Relaxed structures: amorphous Co39B25Fe24Ti12

A learned potential made each cell by melting and quenching, and DFT then relaxed it at 0 K.

A cell of the glass, with its volume free (25 B, 39 Co, 24 Fe and 12 Ti atoms), relaxed in r2SCAN:
100
Lattice="10.0788 0 0 0 10.0788 0 0 0 10.0788" pbc="T T T"
Co 6.39 7.709 0.003
Ti 3.949 2.981 0.354
Co 5.967 0.214 0.534
B 3.569 0.711 0.524
Fe 3.843 7.323 0.541
Co 9.895 8.672 0.766
Co 2.179 9.162 0.783
B 6.006 3.994 0.852
Fe 1.408 3.982 1.12
Co 8.645 1.088 1.397
Co 3.509 5.148 1.42
Co 8.409 6.424 1.399
Co 1.431 6.71 1.392
Ti 1.404 1.505 1.465
Ti 8.675 3.776 1.629
B 3.987 9.491 1.642
Fe 5.906 5.978 1.767
Ti 7.786 8.922 1.994
Fe 6.533 2.347 2.083
Co 4.342 1.379 2.297
B 0.198 5.44 2.32
Co 5.451 8.287 2.256
B 5.003 3.787 2.392
B 1.171 8.542 2.393
B 2.036 5.181 2.847
Co 9.666 7.54 2.938
B 9.655 1.989 2.997
Ti 3.163 7.529 3.014
Fe 2.979 3.12 3.103
Fe 0.025 10.049 3.117
Co 2.409 10.024 3.148
Co 6.286 0.275 3.278
B 8.26 0.897 3.401
B 4.409 9.597 3.402
Fe 0.609 3.664 3.485
Co 8.765 5.34 3.631
B 5.35 6.845 3.633
Co 4.076 5.262 3.677
Co 7.291 7.166 3.683
B 1.305 1.678 3.797
Fe 6.474 4.847 3.821
Co 8.147 2.975 4.004
Fe 5.731 2.583 4.26
Co 0.873 6.022 4.364
B 2.28 4.606 4.56
Fe 3.839 1.248 4.667
Co 1.012 8.377 4.679
Co 8.469 9.192 4.667
B 7.245 0.979 4.838
B 9.299 7.241 4.838
Co 3.395 9.002 5.133
Ti 5.899 8.841 5.237
Fe 1.575 0.404 5.446
Ti 9.582 1.5 5.383
Co 1.944 2.797 5.542
Co 5.478 6.295 5.52
Fe 2.909 6.676 5.483
Ti 4.269 3.996 5.703
B 7.514 2.38 5.829
Ti 9.578 4.363 5.764
Co 7.874 6.359 5.828
Co 6.889 4.214 6.067
B 9.824 9.25 6.279
Co 5.687 1.72 6.543
Fe 1.893 4.951 6.653
Co 0.212 6.991 6.705
Fe 7.714 0.36 6.754
Co 3.491 0.733 6.913
Co 4.284 7.934 6.976
Fe 1.859 8.779 7.054
B 1.663 1.713 7.19
Co 8.13 8.233 7.179
Co 4.08 5.613 7.52
B 2.362 6.835 7.612
Co 0.126 0.625 7.714
Fe 8.332 2.427 7.734
Fe 6.469 6.554 7.72
Co 8.59 5.119 7.812
Fe 3.242 3.075 7.906
Fe 0.659 3.398 8.019
B 9.992 8.68 8.049
B 0.551 5.63 8.127
Co 6.046 9.178 8.114
Ti 6.022 3.674 8.241
B 6.592 1.116 8.383
Co 4.696 1.343 8.847
B 4.883 7.314 8.777
Ti 3.554 9.159 8.933
Co 2.11 1.181 9.139
Co 1.195 7.441 9.124
Fe 8.805 7.177 9.176
B 8.68 3.746 9.287
Fe 2.426 5.259 9.261
B 0.898 9.578 9.266
Ti 8.308 9.947 9.31
Co 4.959 5.423 9.613
Fe 9.859 2.068 9.732
Fe 7.325 5.245 9.872
Co 10.001 5.161 9.949
Fe 7.209 2.361 9.958

A cell of the glass, with its volume free (25 B, 39 Co, 24 Fe and 12 Ti atoms), relaxed in r2SCAN:
100
Lattice="10.0897 0 0 0 10.0897 0 0 0 10.0897" pbc="T T T"
Co 0.328 1.322 0.13
B 9.155 4.312 0.283
Co 6.504 8.077 0.344
Fe 2.215 8.75 0.417
Ti 8.11 2.093 0.453
Fe 1.024 5.09 0.553
Ti 5.304 5.586 0.56
Co 5.267 2.395 0.725
Fe 3.286 3.89 0.747
B 0.015 9.32 0.661
Co 2.784 1.44 0.857
B 1.384 3.011 1.078
Co 2.938 6.343 1.099
Co 7.339 4.298 1.342
B 1.297 0.127 1.452
B 7.142 6.616 1.643
Co 8.608 8.158 1.551
Fe 9.189 5.849 1.748
Ti 6.797 10.076 1.693
Co 4.546 8.122 1.868
Co 9.664 3.305 1.977
Fe 0.985 7.429 2.064
B 5.194 3.882 2.217
Co 4.696 0.651 2.438
B 3.956 5.119 2.414
Co 6.692 2.556 2.75
Fe 1.278 1.696 2.775
Fe 3.515 2.727 2.796
Fe 2.708 9.501 2.831
Ti 1.592 4.563 2.893
Co 8.603 1.289 3.009
Fe 0.031 9.62 3.072
Fe 6.184 5.4 3.224
Co 6.714 7.928 3.192
Fe 3.073 7.064 3.401
B 8.138 9.357 3.588
B 4.812 8.983 3.7
Fe 9.17 7.379 3.782
Ti 8.904 4.671 4.042
B 1.331 8.303 4.029
Co 6.458 0.288 4.14
Co 3.507 4.9 4.346
Co 5.189 3.244 4.414
Co 10.027 2.416 4.465
Co 3.813 0.721 4.611
Co 1.13 6.305 4.708
B 7.294 6.589 4.678
Fe 5.055 6.91 4.81
Co 1.4 0.352 4.856
Co 7.487 2.457 5.002
Co 2.436 2.682 4.96
B 0.852 3.987 5.154
Fe 8.912 0.624 5.466
B 5.542 1.491 5.477
Fe 6.816 4.735 5.621
B 3.025 6.379 5.582
Co 2.771 8.428 5.559
Fe 7.658 8.565 5.6
Co 5.308 9.01 5.695
B 4.198 2.444 5.956
B 0.283 5.201 6.149
Co 8.847 6.336 6.089
Ti 0.15 8.573 6.08
Co 4.542 4.836 6.412
Fe 8.948 3.587 6.545
Co 6.85 0.563 6.625
Fe 2.209 4.581 6.615
Fe 6.523 6.821 6.719
B 1.849 10.017 6.799
Ti 0.904 2.015 6.924
Co 1.472 6.715 7.131
Ti 4.19 0.419 7.171
Ti 6.143 2.795 7.279
Ti 4.186 7.201 7.363
B 8.386 9.624 7.439
B 7.857 5.393 7.606
Co 3.478 2.935 7.654
Co 8.656 1.484 8.04
Co 6.295 8.857 8.044
Fe 8.44 7.596 8.132
Fe 2.306 8.618 8.155
Co 5.965 5.033 8.306
Ti 0.097 5.222 8.431
Fe 0.232 9.746 8.408
Fe 2.327 0.869 8.697
Co 8.034 3.834 8.819
Co 3.21 5.191 8.812
B 6.105 6.97 8.826
B 9.787 2.918 8.875
Fe 6.387 0.873 9.079
Co 1.632 3.147 9.145
B 4.185 1.905 9.175
B 4.645 3.657 9.159
B 2.057 6.807 9.307
Co 4.201 7.537 9.601
B 6.341 3.554 9.663
Co 0.155 7.538 9.72
Co 8.337 9.636 9.663
Co 7.867 6.067 9.765
Ti 4.432 9.874 10.075

A cell of the glass, with its volume free (25 B, 39 Co, 24 Fe and 12 Ti atoms), relaxed in r2SCAN:
100
Lattice="10.0916 0 0 0 10.0916 0 0 0 10.0916" pbc="T T T"
Co 3.691 2.367 0.012
Co 7.188 4.819 0.28
Co 8.75 6.759 0.311
B 0.031 8.334 0.26
Fe 3.557 8.387 0.382
B 1.679 7.345 0.625
Co 6.361 8.622 0.57
Ti 4.835 0.482 0.67
Co 4.822 4.288 0.657
B 9.227 4.666 0.675
Co 1.012 5.342 0.722
Fe 6.524 2.545 1.195
Fe 5.21 6.671 1.389
B 0.639 1.398 1.48
B 8.293 3.546 1.596
Co 8.734 1.417 1.698
Fe 8.559 9.1 1.717
Fe 2.748 4.155 1.821
Ti 1.556 9.388 1.819
Co 0.238 7.35 2.027
Fe 2.619 1.583 2.082
Fe 0.268 3.329 2.07
Co 7.444 6.918 2.312
B 4.41 5.124 2.463
Fe 6.472 0.43 2.606
Fe 9.108 5.32 2.608
B 6.203 8.4 2.584
Co 4.318 8.919 2.627
Co 4.626 2.73 2.655
Ti 2.791 6.825 2.767
Ti 6.56 4.661 2.851
B 1.156 5.103 2.897
B 4.398 0.793 3.276
B 9.016 7.451 3.49
Fe 8.137 2.933 3.553
Fe 0.659 1.438 3.712
Co 2.118 3.354 3.823
Co 8.503 0.66 3.852
Co 0.085 9.119 3.929
Co 7.49 8.595 4.139
Fe 2.594 9.985 4.079
Co 0.618 6.601 4.214
Fe 4.212 4.435 4.372
Ti 5.471 6.906 4.381
Co 6.04 2.02 4.471
B 2.059 5.265 4.483
B 3.623 8.295 4.534
Ti 10.064 4.102 4.759
Co 8.04 6.189 4.763
Co 5.164 9.676 4.855
Fe 3.505 1.847 4.992
B 7.054 0.162 5.19
B 9.365 7.766 5.256
Co 6.441 4.362 5.364
Fe 3.17 6.57 5.549
B 1.516 2.52 5.575
Fe 1.673 8.51 5.63
Ti 8.376 2.053 5.858
Co 8.765 9.541 6.143
Co 0.893 0.768 6.173
Fe 2.515 4.191 6.21
B 4.411 8.277 6.195
Co 8.502 4.619 6.437
B 4.488 5.014 6.388
Fe 6.636 8.328 6.449
Ti 0.756 6.114 6.54
Co 4.999 2.897 6.569
Co 3.463 0.009 6.703
B 7.059 6.211 6.67
Co 8.789 7.225 7.081
Ti 6.348 0.77 7.28
Fe 0.242 3.047 7.309
Co 4.893 6.708 7.42
B 2.986 5.838 7.46
Ti 2.735 2.296 7.705
Fe 6.285 4.638 7.813
Fe 0.562 9.092 7.778
Fe 2.849 7.986 7.87
Co 9.039 0.964 7.988
Co 7.716 2.848 8.075
B 0.872 1.168 8.363
Co 4.037 4.387 8.359
Co 5.123 9.088 8.424
B 4.418 0.936 8.476
Fe 1.515 4.664 8.453
Ti 9.007 5.126 8.559
Co 6.897 6.846 8.727
Co 0.68 6.937 8.912
Ti 8.241 8.818 8.901
Co 5.666 2.595 8.996
Co 2.625 0.234 9.162
B 5.393 5.678 9.486
B 5.072 7.402 9.467
B 1.593 8.729 9.626
Fe 3.22 6.16 9.787
Co 7.397 0.767 9.923
Co 1.328 2.516 9.949
Co 9.085 2.797 9.899
B 2.711 4.104 9.91
Co 0.079 0.268 10.017

A cell of the glass, with its volume free (25 B, 39 Co, 24 Fe and 12 Ti atoms), relaxed in r2SCAN:
100
Lattice="10.0805 0 0 0 10.0805 0 0 0 10.0805" pbc="T T T"
Co 8.936 0.335 0.244
Fe 8.286 2.68 0.305
B 4.741 9.421 0.416
Co 0.537 3.118 0.471
Fe 5.156 5.177 0.514
B 0.807 9.106 0.63
Co 1.523 7.137 0.661
Co 2.404 4.499 0.802
Co 6.735 10.031 0.899
Co 4.011 7.362 1.007
Co 2.474 1.956 1.06
Co 7.448 4.885 1.136
Co 2.741 9.531 1.149
Ti 6.462 7.545 1.253
Co 9.162 8.191 1.438
Co 4.635 1.204 1.455
Ti 9.92 5.401 1.467
Fe 6.314 2.779 1.826
Ti 0.335 0.914 1.928
B 7.937 1.37 1.935
B 1.151 8.693 2.217
Fe 4.016 3.425 2.331
Co 4.955 9.253 2.46
Fe 8.938 3.364 2.631
Ti 2.698 5.843 2.702
B 6.454 0.644 2.77
Co 5.378 5.519 2.845
Fe 1.364 3.256 2.928
Fe 2.687 0.819 3.085
Fe 8.117 6.071 3.141
Co 0.408 7.116 3.133
B 4.665 7.361 3.073
Co 8.325 9.857 3.112
B 7.069 4.257 3.182
Co 2.762 8.245 3.269
B 8.821 8.043 3.673
Fe 6.756 7.949 3.833
Fe 4.85 1.333 4.093
Co 0.283 4.996 4.109
Co 0.145 1.379 4.225
Ti 7.647 1.988 4.24
B 4.054 4.737 4.318
Fe 0.672 9.17 4.331
Co 3.189 3.001 4.427
Co 5.689 3.495 4.476
B 9.689 3.187 4.657
B 2.263 4.848 4.727
Fe 4.474 8.889 4.69
Co 3.853 6.618 4.891
Co 6.456 9.987 4.906
Co 8.105 4.318 4.98
Ti 6.16 5.741 5.129
Co 2.581 0.683 5.304
Fe 1.429 6.827 5.343
Fe 8.781 6.796 5.343
B 2.575 8.64 5.334
Fe 1.396 2.937 5.786
Ti 8.729 9.635 5.774
B 0.686 0.801 6.045
B 6.693 3.692 6.236
Co 9.082 2.085 6.335
Fe 4.255 2.426 6.441
Co 5.812 7.843 6.398
Co 6.52 1.692 6.544
Ti 9.972 4.698 6.605
Co 3.081 4.87 6.558
B 9.953 7.733 6.741
B 4.744 6.024 7.002
Fe 3.425 7.574 7.028
Fe 1.413 9.13 6.967
B 6.581 9.771 6.984
Ti 4.196 9.991 6.958
Co 7.456 5.583 7.252
Co 2.075 1.541 7.484
Fe 7.763 8.09 7.609
B 0.056 0.475 7.665
B 9.148 6.548 7.756
Fe 5.356 4.17 7.91
Fe 1.264 6.57 7.85
Fe 7.673 3.228 8.037
B 3.306 3.361 7.993
Co 8.102 0.44 8.139
Co 1.516 4.066 8.377
Fe 9.932 2.406 8.472
Co 5.645 6.666 8.696
Co 5.756 9.003 8.807
Ti 9.912 8.409 8.908
Ti 3.327 5.812 8.996
Co 2.759 8.533 9.026
Ti 5.958 1.413 9.097
Co 9.281 4.826 9.076
B 6.954 5.074 9.195
Co 3.628 0.704 9.28
B 2.228 2.418 9.251
Co 1.201 0.53 9.458
Co 8.014 6.779 9.591
B 1.067 5.475 9.655
B 7.716 8.827 9.687
B 6.351 3.554 9.822
Fe 4.216 3.112 9.871
